Relaxed structures from a DFT study of imidazole adsorbed on TiN(111), with a full layer of O in the places of the next N

They can include metastable forms and reference structures, such as a clean host or a free molecule. Learned potentials proposed many of the starting structures, and made any amorphous part.

A slab (C3H4N38O24Ti48), relaxed in r2SCAN+rVV10 with the first 48 atoms held:
117
Lattice="10.3475 0 0 -5.1737 8.9612 0 0 0 30" pbc="T T F"
O 1.725 0 5
O 6.898 0 5
O -0.862 1.494 5
O 4.311 1.494 5
O 1.725 2.987 5
O 6.898 2.987 5
O -0.862 4.481 5
O 4.311 4.481 5
O -3.449 5.974 5
O 1.725 5.974 5
O -0.862 7.468 5
O 4.311 7.468 5
Ti 3.449 0 5.95
Ti 8.623 0 5.95
Ti 0.862 1.494 5.95
Ti 6.036 1.494 5.95
Ti -1.725 2.987 5.95
Ti 3.449 2.987 5.95
Ti 0.862 4.481 5.95
Ti 6.036 4.481 5.95
Ti -1.725 5.974 5.95
Ti 3.449 5.974 5.95
Ti -4.311 7.468 5.95
Ti 0.862 7.468 5.95
N 0 0 7.17
N 5.174 0 7.17
N 2.587 1.494 7.17
N 7.761 1.494 7.17
N 0 2.987 7.17
N 5.174 2.987 7.17
N -2.587 4.481 7.17
N 2.587 4.481 7.17
N 0 5.974 7.17
N 5.174 5.974 7.17
N -2.587 7.468 7.17
N 2.587 7.468 7.17
Ti 1.725 0 8.389
Ti 6.898 0 8.389
Ti -0.862 1.494 8.389
Ti 4.311 1.494 8.389
Ti 1.725 2.987 8.389
Ti 6.898 2.987 8.389
Ti -0.862 4.481 8.389
Ti 4.311 4.481 8.389
Ti -3.449 5.974 8.389
Ti 1.725 5.974 8.389
Ti -0.862 7.468 8.389
Ti 4.311 7.468 8.389
N 8.629 0 9.614
N 0.862 1.487 9.616
N 6.037 1.497 9.616
N -1.718 2.977 9.595
N 3.456 2.999 9.595
N 0.864 4.482 9.616
N 6.035 4.489 9.615
N -1.727 5.979 9.614
N 3.456 5.978 9.615
N -4.311 7.468 9.607
N 0.851 7.468 9.594
N -1.73 8.958 9.615
Ti 2.607 1.53 10.788
Ti 7.782 1.497 10.831
Ti -0.011 2.972 10.822
Ti 5.163 3.009 10.826
Ti -2.567 4.448 10.791
Ti 2.611 4.483 10.826
Ti -0.006 5.995 10.828
Ti 2.548 7.469 10.79
Ti -0.007 8.945 10.819
Ti 5.2 6.02 10.882
Ti -2.635 7.47 10.871
Ti -5.148 8.921 10.874
N 1.742 0.031 12.034
N -3.431 5.948 12.036
N -0.85 7.469 12.048
N 4.276 7.47 12.035
N -0.866 1.503 12.055
N 4.312 1.509 12.05
N 1.737 2.992 12.053
N 6.909 2.985 12.056
N -0.861 4.469 12.055
N 4.309 4.476 12.058
N 1.717 5.981 12.055
N 1.715 8.957 12.056
Ti 3.429 0.018 13.195
Ti 0.886 1.479 13.21
Ti 6.059 4.505 13.212
Ti -1.745 5.971 13.202
Ti 3.457 6.006 13.209
Ti 3.46 8.94 13.209
Ti 6.048 1.501 13.315
Ti 0.862 4.497 13.316
Ti -1.718 3.003 13.37
Ti 3.451 2.994 13.374
Ti 0.876 7.483 13.36
O 5.182 0 14.234
O 2.593 1.496 14.244
O 7.754 1.506 14.229
O -0.003 2.998 14.228
O 5.164 2.971 14.232
O -2.583 4.479 14.245
O 2.577 4.466 14.233
O 0.012 5.978 14.231
O 2.583 7.468 14.25
O 10.313 0.054 14.364
O 5.14 5.925 14.379
O -2.502 7.472 14.356
Ti -4.298 7.471 14.596
N -4.048 7.58 16.671
H -1.936 7.901 16.695
C -2.871 7.826 17.227
H 4.316 7.401 17.466
C 5.358 7.574 17.675
N -3.029 7.973 18.552
C -4.364 7.818 18.859
H -2.288 8.174 19.2
H 5.614 7.895 19.865

A slab (C3H4N38O24Ti48), relaxed in r2SCAN+rVV10 with the first 48 atoms held:
117
Lattice="10.3475 0 0 -5.1737 8.9612 0 0 0 30" pbc="T T F"
O 1.725 0 5
O 6.898 0 5
O -0.862 1.494 5
O 4.311 1.494 5
O 1.725 2.987 5
O 6.898 2.987 5
O -0.862 4.481 5
O 4.311 4.481 5
O -3.449 5.974 5
O 1.725 5.974 5
O -0.862 7.468 5
O 4.311 7.468 5
Ti 3.449 0 5.95
Ti 8.623 0 5.95
Ti 0.862 1.494 5.95
Ti 6.036 1.494 5.95
Ti -1.725 2.987 5.95
Ti 3.449 2.987 5.95
Ti 0.862 4.481 5.95
Ti 6.036 4.481 5.95
Ti -1.725 5.974 5.95
Ti 3.449 5.974 5.95
Ti -4.311 7.468 5.95
Ti 0.862 7.468 5.95
N 0 0 7.17
N 5.174 0 7.17
N 2.587 1.494 7.17
N 7.761 1.494 7.17
N 0 2.987 7.17
N 5.174 2.987 7.17
N -2.587 4.481 7.17
N 2.587 4.481 7.17
N 0 5.974 7.17
N 5.174 5.974 7.17
N -2.587 7.468 7.17
N 2.587 7.468 7.17
Ti 1.725 0 8.389
Ti 6.898 0 8.389
Ti -0.862 1.494 8.389
Ti 4.311 1.494 8.389
Ti 1.725 2.987 8.389
Ti 6.898 2.987 8.389
Ti -0.862 4.481 8.389
Ti 4.311 4.481 8.389
Ti -3.449 5.974 8.389
Ti 1.725 5.974 8.389
Ti -0.862 7.468 8.389
Ti 4.311 7.468 8.389
N 3.448 0.008 9.616
N 8.625 0.002 9.616
N 0.869 1.497 9.615
N 6.033 1.498 9.614
N 3.449 2.988 9.607
N 8.612 2.988 9.594
N 0.868 4.481 9.614
N 6.031 4.477 9.615
N -1.723 5.977 9.616
N 3.448 5.968 9.616
N -4.305 7.48 9.595
N 0.869 7.458 9.595
Ti 0.025 0.002 10.827
Ti 7.755 1.514 10.828
Ti -0.038 2.989 10.79
Ti 7.754 4.464 10.819
Ti 0.021 5.978 10.831
Ti 5.195 6.011 10.788
Ti -2.598 7.49 10.827
Ti 2.576 7.453 10.822
Ti 0.02 8.929 10.791
Ti 2.613 1.539 10.883
Ti 5.126 2.99 10.871
Ti 2.613 4.441 10.874
N 4.33 1.466 12.036
N 1.688 2.99 12.034
N 6.91 2.989 12.048
N 4.329 4.512 12.033
N 9.478 1.501 12.055
N -0.873 4.477 12.056
N -3.449 5.99 12.05
N 1.721 5.984 12.054
N -0.852 7.466 12.057
N 4.324 7.473 12.053
N 1.726 8.95 12.055
N -3.452 8.957 12.059
Ti 3.472 0.025 13.212
Ti 0.871 1.527 13.21
Ti 6.015 1.49 13.201
Ti 0.873 4.459 13.208
Ti 6.016 4.498 13.195
Ti 3.473 5.96 13.209
Ti 8.623 0.016 13.316
Ti -1.713 5.982 13.314
Ti -1.711 3.003 13.36
Ti -4.309 7.475 13.375
Ti 0.869 7.484 13.37
O 7.773 1.498 14.231
O -0.004 2.988 14.25
O -2.58 4.481 14.234
O -0.006 5.986 14.229
O 5.179 5.976 14.244
O -2.596 7.452 14.233
O 2.584 7.478 14.228
O 5.164 8.947 14.233
O 0.004 8.96 14.245
O 2.556 1.448 14.383
O 5.257 2.99 14.355
O 2.551 4.535 14.363
Ti 3.463 2.993 14.608
N 3.728 3.165 16.678
H 5.845 3.457 16.67
C 4.912 3.429 17.211
H 1.746 3.082 17.492
C 2.792 3.246 17.685
N 4.764 3.67 18.523
C 3.429 3.56 18.846
H 5.512 3.908 19.151
H 3.066 3.715 19.846

A slab (C3H4N38O24Ti48), relaxed in r2SCAN+rVV10 with the first 48 atoms held:
117
Lattice="10.3475 0 0 -5.1737 8.9612 0 0 0 30" pbc="T T F"
O 1.725 0 5
O 6.898 0 5
O -0.862 1.494 5
O 4.311 1.494 5
O 1.725 2.987 5
O 6.898 2.987 5
O -0.862 4.481 5
O 4.311 4.481 5
O -3.449 5.974 5
O 1.725 5.974 5
O -0.862 7.468 5
O 4.311 7.468 5
Ti 3.449 0 5.95
Ti 8.623 0 5.95
Ti 0.862 1.494 5.95
Ti 6.036 1.494 5.95
Ti -1.725 2.987 5.95
Ti 3.449 2.987 5.95
Ti 0.862 4.481 5.95
Ti 6.036 4.481 5.95
Ti -1.725 5.974 5.95
Ti 3.449 5.974 5.95
Ti -4.311 7.468 5.95
Ti 0.862 7.468 5.95
N 0 0 7.17
N 5.174 0 7.17
N 2.587 1.494 7.17
N 7.761 1.494 7.17
N 0 2.987 7.17
N 5.174 2.987 7.17
N -2.587 4.481 7.17
N 2.587 4.481 7.17
N 0 5.974 7.17
N 5.174 5.974 7.17
N -2.587 7.468 7.17
N 2.587 7.468 7.17
Ti 1.725 0 8.389
Ti 6.898 0 8.389
Ti -0.862 1.494 8.389
Ti 4.311 1.494 8.389
Ti 1.725 2.987 8.389
Ti 6.898 2.987 8.389
Ti -0.862 4.481 8.389
Ti 4.311 4.481 8.389
Ti -3.449 5.974 8.389
Ti 1.725 5.974 8.389
Ti -0.862 7.468 8.389
Ti 4.311 7.468 8.389
N 8.629 0 9.614
N 0.862 1.487 9.616
N 6.037 1.495 9.616
N -1.718 2.978 9.595
N 3.455 2.998 9.594
N 0.863 4.483 9.616
N 6.036 4.488 9.614
N -1.728 5.98 9.615
N 3.456 5.978 9.614
N -4.311 7.469 9.607
N 0.851 7.469 9.595
N -1.73 8.958 9.616
Ti 2.607 1.53 10.789
Ti 7.782 1.498 10.831
Ti -0.01 2.973 10.822
Ti 5.163 3.008 10.822
Ti -2.567 4.449 10.791
Ti 2.61 4.481 10.822
Ti -0.007 5.995 10.831
Ti 2.549 7.47 10.791
Ti -0.008 8.945 10.822
Ti 5.2 6.02 10.879
Ti -2.634 7.471 10.874
Ti -5.148 8.922 10.873
N 1.743 0.032 12.037
N -3.431 5.95 12.039
N 4.282 7.471 12.038
N -0.866 1.504 12.054
N 4.311 1.508 12.051
N 1.737 2.994 12.051
N 6.91 2.983 12.053
N -0.863 4.471 12.057
N 4.308 4.474 12.051
N 1.715 5.982 12.053
N -0.852 7.47 12.055
N 1.716 8.956 12.057
Ti 3.428 0.016 13.209
Ti 0.887 1.484 13.207
Ti 6.061 4.498 13.201
Ti -1.747 5.975 13.213
Ti 3.452 6.004 13.2
Ti 3.461 8.942 13.212
Ti 6.049 1.503 13.315
Ti 0.864 4.497 13.314
Ti -1.715 3.006 13.368
Ti 3.452 2.992 13.366
Ti 0.874 7.485 13.368
O 5.185 0.005 14.229
O 2.59 1.501 14.246
O 7.755 1.507 14.228
O -0.002 2.999 14.229
O 5.164 2.974 14.234
O 2.581 4.466 14.235
O 7.759 4.477 14.245
O 0.014 5.976 14.228
O 2.585 7.465 14.246
O -0.029 0.066 14.363
O 5.131 5.9 14.362
O -2.518 7.475 14.367
Ti 6.031 7.463 14.553
N 5.905 7.338 16.636
H 4.846 5.494 16.816
H 1.698 0.177 17.284
C 5.305 6.352 17.281
C -3.996 8.241 17.574
N 5.354 6.592 18.602
C -4.335 7.784 18.811
H 4.966 5.993 19.311
H -4.175 8.186 19.795

A slab (C3H4N38O24Ti48), relaxed in r2SCAN+rVV10 with the first 48 atoms held:
117
Lattice="10.3475 0 0 -5.1737 8.9612 0 0 0 30" pbc="T T F"
O 1.725 0 5
O 6.898 0 5
O -0.862 1.494 5
O 4.311 1.494 5
O 1.725 2.987 5
O 6.898 2.987 5
O -0.862 4.481 5
O 4.311 4.481 5
O -3.449 5.974 5
O 1.725 5.974 5
O -0.862 7.468 5
O 4.311 7.468 5
Ti 3.449 0 5.95
Ti 8.623 0 5.95
Ti 0.862 1.494 5.95
Ti 6.036 1.494 5.95
Ti -1.725 2.987 5.95
Ti 3.449 2.987 5.95
Ti 0.862 4.481 5.95
Ti 6.036 4.481 5.95
Ti -1.725 5.974 5.95
Ti 3.449 5.974 5.95
Ti -4.311 7.468 5.95
Ti 0.862 7.468 5.95
N 0 0 7.17
N 5.174 0 7.17
N 2.587 1.494 7.17
N 7.761 1.494 7.17
N 0 2.987 7.17
N 5.174 2.987 7.17
N -2.587 4.481 7.17
N 2.587 4.481 7.17
N 0 5.974 7.17
N 5.174 5.974 7.17
N -2.587 7.468 7.17
N 2.587 7.468 7.17
Ti 1.725 0 8.389
Ti 6.898 0 8.389
Ti -0.862 1.494 8.389
Ti 4.311 1.494 8.389
Ti 1.725 2.987 8.389
Ti 6.898 2.987 8.389
Ti -0.862 4.481 8.389
Ti 4.311 4.481 8.389
Ti -3.449 5.974 8.389
Ti 1.725 5.974 8.389
Ti -0.862 7.468 8.389
Ti 4.311 7.468 8.389
N 8.629 0 9.613
N 0.863 1.487 9.616
N 6.036 1.495 9.616
N -1.718 2.978 9.594
N 3.456 2.998 9.595
N 0.864 4.483 9.616
N 6.036 4.488 9.614
N -1.728 5.98 9.614
N 3.456 5.978 9.615
N -4.311 7.469 9.607
N 0.851 7.468 9.595
N -1.73 8.957 9.617
Ti 2.608 1.529 10.79
Ti 7.781 1.498 10.827
Ti -0.011 2.973 10.819
Ti 5.164 3.008 10.825
Ti -2.566 4.449 10.79
Ti 2.61 4.482 10.824
Ti -0.008 5.995 10.831
Ti 2.549 7.47 10.79
Ti -0.008 8.944 10.823
Ti 5.2 6.019 10.88
Ti -2.634 7.471 10.875
Ti -5.147 8.922 10.871
N 1.741 0.028 12.039
N -0.866 1.506 12.049
N -3.429 5.946 12.036
N 4.281 7.471 12.035
N 4.309 1.507 12.053
N 1.737 2.994 12.051
N 6.91 2.983 12.054
N -0.861 4.471 12.056
N 4.308 4.474 12.055
N 1.717 5.983 12.055
N -0.852 7.47 12.056
N 1.713 8.957 12.054
Ti 3.427 0.013 13.213
Ti 0.887 1.486 13.202
Ti 6.061 4.503 13.206
Ti -1.747 5.973 13.211
Ti 3.458 6.006 13.208
Ti 3.455 8.943 13.199
Ti 6.05 1.501 13.313
Ti 0.863 4.495 13.315
Ti -1.719 3.006 13.359
Ti 3.454 2.993 13.375
Ti 0.874 7.481 13.367
O 5.187 0.003 14.229
O 2.588 1.502 14.241
O 7.758 1.505 14.233
O -0.004 2.997 14.23
O 5.166 2.972 14.232
O -2.585 4.477 14.249
O 2.579 4.466 14.23
O 0.015 5.975 14.23
O 2.586 7.471 14.247
O -0.045 0.078 14.359
O 5.148 5.918 14.359
O -2.517 7.465 14.376
Ti -4.314 7.481 14.566
N 5.847 7.611 16.645
H 9.688 0.315 16.741
C 5.06 8.492 17.241
H -3.331 5.966 17.368
C 6.35 6.776 17.616
N 5.047 8.251 18.563
C 5.858 7.168 18.823
H 4.519 8.778 19.237
H 6.004 6.786 19.817

A slab (C3H4N38O24Ti48), relaxed in r2SCAN+rVV10 with the first 48 atoms held:
117
Lattice="10.3475 0 0 -5.1737 8.9612 0 0 0 30" pbc="T T F"
O 1.725 0 5
O 6.898 0 5
O -0.862 1.494 5
O 4.311 1.494 5
O 1.725 2.987 5
O 6.898 2.987 5
O -0.862 4.481 5
O 4.311 4.481 5
O -3.449 5.974 5
O 1.725 5.974 5
O -0.862 7.468 5
O 4.311 7.468 5
Ti 3.449 0 5.95
Ti 8.623 0 5.95
Ti 0.862 1.494 5.95
Ti 6.036 1.494 5.95
Ti -1.725 2.987 5.95
Ti 3.449 2.987 5.95
Ti 0.862 4.481 5.95
Ti 6.036 4.481 5.95
Ti -1.725 5.974 5.95
Ti 3.449 5.974 5.95
Ti -4.311 7.468 5.95
Ti 0.862 7.468 5.95
N 0 0 7.17
N 5.174 0 7.17
N 2.587 1.494 7.17
N 7.761 1.494 7.17
N 0 2.987 7.17
N 5.174 2.987 7.17
N -2.587 4.481 7.17
N 2.587 4.481 7.17
N 0 5.974 7.17
N 5.174 5.974 7.17
N -2.587 7.468 7.17
N 2.587 7.468 7.17
Ti 1.725 0 8.389
Ti 6.898 0 8.389
Ti -0.862 1.494 8.389
Ti 4.311 1.494 8.389
Ti 1.725 2.987 8.389
Ti 6.898 2.987 8.389
Ti -0.862 4.481 8.389
Ti 4.311 4.481 8.389
Ti -3.449 5.974 8.389
Ti 1.725 5.974 8.389
Ti -0.862 7.468 8.389
Ti 4.311 7.468 8.389
N 3.45 0.002 9.608
N 8.625 0 9.607
N 0.864 1.495 9.61
N 6.037 1.495 9.611
N -1.725 2.989 9.609
N 3.45 2.989 9.61
N 0.861 4.483 9.608
N 6.036 4.483 9.611
N -1.725 5.976 9.61
N 3.45 5.975 9.612
N -4.31 7.469 9.609
N 0.863 7.468 9.607
Ti 0.001 0.001 10.823
Ti 2.591 1.495 10.821
Ti 7.768 1.492 10.815
Ti 0 2.991 10.817
Ti 5.173 2.993 10.82
Ti -2.586 4.481 10.82
Ti 2.583 4.482 10.815
Ti 0.003 5.978 10.823
Ti 5.178 5.978 10.818
Ti -2.585 7.474 10.82
Ti 2.586 7.475 10.822
Ti 0.001 8.96 10.817
N 1.725 0.001 12.058
N 6.901 0.002 12.056
N -0.862 1.497 12.057
N 4.309 1.499 12.056
N 1.73 2.991 12.06
N 6.9 2.995 12.057
N -0.86 4.483 12.057
N 4.316 4.481 12.063
N 1.725 5.976 12.056
N 6.896 5.972 12.065
N -0.861 7.47 12.058
N 4.314 7.471 12.057
Ti 3.457 0.01 13.289
Ti 8.629 0.009 13.302
Ti 0.867 1.502 13.288
Ti 6.049 1.493 13.276
Ti -1.712 2.991 13.298
Ti 3.451 2.999 13.331
Ti 0.862 4.494 13.302
Ti -1.714 5.993 13.296
Ti 3.449 5.992 13.285
Ti -4.301 7.488 13.304
Ti 0.867 7.481 13.299
Ti 6.049 4.502 13.356
O -0.001 0.001 14.233
O 5.174 0.004 14.239
O 2.589 1.495 14.233
O 7.761 1.496 14.231
O 0.002 2.989 14.23
O 5.178 2.987 14.198
O -2.583 4.477 14.223
O 2.582 4.484 14.225
O 0.002 5.976 14.232
O 5.171 5.976 14.225
O -2.586 7.471 14.23
O 2.586 7.471 14.233
H 4.875 0.989 16.955
N 4.933 1.993 17.001
H 7.053 2.289 16.961
H 2.852 2.524 17.014
C 6.072 2.736 16.983
C 3.874 2.865 17.006
N 5.807 4.024 16.987
C 4.439 4.114 17.004
H 3.937 5.068 17.008

A slab (C3H4N38O24Ti48), relaxed in rev-vdW-DF2 with the first 48 atoms held:
117
Lattice="10.362 0 0 -5.181 8.9737 0 0 0 30.042" pbc="T T F"
O 1.727 0 5.007
O 6.908 0 5.007
O -0.863 1.496 5.007
O 4.317 1.496 5.007
O 1.727 2.991 5.007
O 6.908 2.991 5.007
O -0.863 4.487 5.007
O 4.317 4.487 5.007
O -3.454 5.982 5.007
O 1.727 5.982 5.007
O -0.863 7.479 5.007
O 4.317 7.479 5.007
Ti 3.454 0 5.958
Ti 8.635 0 5.958
Ti 0.863 1.496 5.958
Ti 6.045 1.496 5.958
Ti -1.727 2.991 5.958
Ti 3.454 2.991 5.958
Ti 0.863 4.487 5.958
Ti 6.045 4.487 5.958
Ti -1.727 5.982 5.958
Ti 3.454 5.982 5.958
Ti -4.317 7.479 5.958
Ti 0.863 7.479 5.958
N 0 0 7.18
N 5.181 0 7.18
N 2.591 1.496 7.18
N 7.772 1.496 7.18
N 0 2.991 7.18
N 5.181 2.991 7.18
N -2.591 4.487 7.18
N 2.591 4.487 7.18
N 0 5.982 7.18
N 5.181 5.982 7.18
N -2.591 7.479 7.18
N 2.591 7.479 7.18
Ti 1.727 0 8.401
Ti 6.908 0 8.401
Ti -0.863 1.496 8.401
Ti 4.317 1.496 8.401
Ti 1.727 2.991 8.401
Ti 6.908 2.991 8.401
Ti -0.863 4.487 8.401
Ti 4.317 4.487 8.401
Ti -3.454 5.982 8.401
Ti 1.727 5.982 8.401
Ti -0.863 7.479 8.401
Ti 4.317 7.479 8.401
N 8.642 0.001 9.627
N 0.863 1.489 9.629
N 6.046 1.498 9.629
N -1.721 2.982 9.608
N 3.46 3.003 9.609
N 0.865 4.488 9.629
N 6.044 4.495 9.628
N -1.73 5.988 9.626
N 3.461 5.986 9.628
N -4.317 7.479 9.62
N 0.852 7.479 9.607
N -1.732 8.971 9.628
Ti 2.61 1.53 10.805
Ti 7.791 1.499 10.845
Ti -0.009 2.978 10.838
Ti 5.172 3.011 10.84
Ti -2.571 4.457 10.806
Ti 2.612 4.49 10.841
Ti -0.005 6.001 10.842
Ti 2.554 7.48 10.806
Ti -0.006 8.96 10.835
Ti 5.205 6.025 10.892
Ti -2.634 7.481 10.884
Ti -5.157 8.937 10.886
N 1.742 0.027 12.051
N -0.867 1.505 12.07
N 4.318 1.51 12.066
N 1.739 2.997 12.068
N 6.918 2.99 12.071
N -0.861 4.476 12.069
N 4.315 4.482 12.072
N -3.437 5.959 12.051
N 1.719 5.99 12.07
N -0.852 7.48 12.064
N 4.285 7.481 12.05
N 1.718 8.971 12.07
Ti 3.433 0.019 13.217
Ti 0.889 1.482 13.228
Ti 6.07 4.511 13.228
Ti -1.748 5.976 13.218
Ti 3.46 6.017 13.226
Ti 3.462 8.951 13.226
Ti 6.055 1.503 13.334
Ti 0.864 4.502 13.335
Ti -1.72 3.004 13.382
Ti 3.457 3 13.388
Ti 0.874 7.492 13.372
O 5.189 0.001 14.259
O 2.595 1.499 14.268
O 7.766 1.507 14.257
O -0.003 3.002 14.255
O 5.173 2.978 14.258
O -2.587 4.487 14.271
O 2.582 4.475 14.259
O 0.01 5.986 14.26
O 2.588 7.479 14.275
O 10.326 0.057 14.397
O 5.148 5.935 14.399
O -2.506 7.479 14.387
Ti -4.305 7.484 14.644
N -4.075 7.527 16.732
H -1.929 7.452 16.815
C -2.886 7.51 17.328
H 4.268 7.653 17.477
C 5.325 7.617 17.719
N -3.059 7.584 18.665
C -4.413 7.653 18.935
H -2.308 7.593 19.347
H 5.563 7.723 19.944

A slab (C3H4N38O24Ti48), relaxed in vdW-DF2 with the first 48 atoms held:
117
Lattice="10.6041 0 0 -5.3021 9.1834 0 0 0 30.744" pbc="T T F"
O 1.768 0 5.124
O 7.069 0 5.124
O -0.883 1.531 5.124
O 4.418 1.531 5.124
O 1.768 3.061 5.124
O 7.069 3.061 5.124
O -0.883 4.592 5.124
O 4.418 4.592 5.124
O -3.535 6.122 5.124
O 1.768 6.122 5.124
O -0.883 7.653 5.124
O 4.418 7.653 5.124
Ti 3.534 0 6.098
Ti 8.837 0 6.098
Ti 0.883 1.531 6.098
Ti 6.186 1.531 6.098
Ti -1.768 3.061 6.098
Ti 3.534 3.061 6.098
Ti 0.883 4.592 6.098
Ti 6.186 4.592 6.098
Ti -1.768 6.122 6.098
Ti 3.534 6.122 6.098
Ti -4.418 7.653 6.098
Ti 0.883 7.653 6.098
N 0 0 7.348
N 5.302 0 7.348
N 2.651 1.531 7.348
N 7.953 1.531 7.348
N 0 3.061 7.348
N 5.302 3.061 7.348
N -2.651 4.592 7.348
N 2.651 4.592 7.348
N 0 6.122 7.348
N 5.302 6.122 7.348
N -2.651 7.653 7.348
N 2.651 7.653 7.348
Ti 1.768 0 8.597
Ti 7.069 0 8.597
Ti -0.883 1.531 8.597
Ti 4.418 1.531 8.597
Ti 1.768 3.061 8.597
Ti 7.069 3.061 8.597
Ti -0.883 4.592 8.597
Ti 4.418 4.592 8.597
Ti -3.535 6.122 8.597
Ti 1.768 6.122 8.597
Ti -0.883 7.653 8.597
Ti 4.418 7.653 8.597
N -1.761 3.051 9.826
N 3.542 3.075 9.826
N -4.419 7.652 9.838
N 0.872 7.654 9.825
N 8.84 0.001 9.851
N 0.882 1.527 9.852
N 6.187 1.533 9.857
N 0.885 4.593 9.857
N 6.185 4.596 9.854
N -1.769 6.125 9.851
N 3.538 6.124 9.854
N -1.77 9.181 9.851
Ti 7.984 1.543 11.1
Ti 2.681 1.583 11.056
Ti -0.023 3.042 11.093
Ti 5.278 3.085 11.1
Ti 7.979 4.543 11.062
Ti 2.685 4.584 11.1
Ti -0.004 6.156 11.097
Ti -2.719 7.654 11.147
Ti 2.596 7.652 11.062
Ti -5.266 9.127 11.15
Ti -0.004 9.154 11.089
Ti 5.338 6.185 11.16
N 1.796 0.052 12.298
N 4.415 1.547 12.346
N -3.506 6.074 12.307
N -0.874 7.653 12.346
N 4.361 7.654 12.307
N -0.887 1.538 12.351
N 1.784 3.065 12.35
N 7.083 3.062 12.354
N -0.887 4.578 12.353
N 4.418 4.59 12.361
N 1.762 6.134 12.353
N 1.756 9.174 12.355
Ti 3.501 0.008 13.495
Ti 0.906 1.5 13.513
Ti 6.204 4.635 13.529
Ti -1.802 6.128 13.511
Ti 3.562 6.16 13.529
Ti 3.561 9.156 13.516
Ti 6.195 1.539 13.611
Ti 0.884 4.608 13.614
Ti -1.763 3.076 13.789
Ti 3.533 3.063 13.788
Ti 0.898 7.668 13.781
O 2.659 1.533 14.593
O 7.954 1.551 14.572
O 5.283 3.046 14.578
O -0.013 3.069 14.572
O -2.643 4.587 14.59
O 2.647 4.57 14.578
O 0.016 6.137 14.571
O 2.642 7.656 14.594
O 0.007 9.173 14.582
O 10.598 0.003 14.695
O -2.634 7.657 14.69
O 5.299 6.122 14.752
Ti -4.403 7.666 15.185
H -1.934 8.672 16.939
N -4.006 8.161 17.241
C -2.82 8.703 17.551
H 4.691 8.167 18.255
C -4.882 8.472 18.281
N 2.392 0.149 18.748
C 1.09 0.016 19.226
H 3.14 0.668 19.184
H 0.774 0.448 20.156
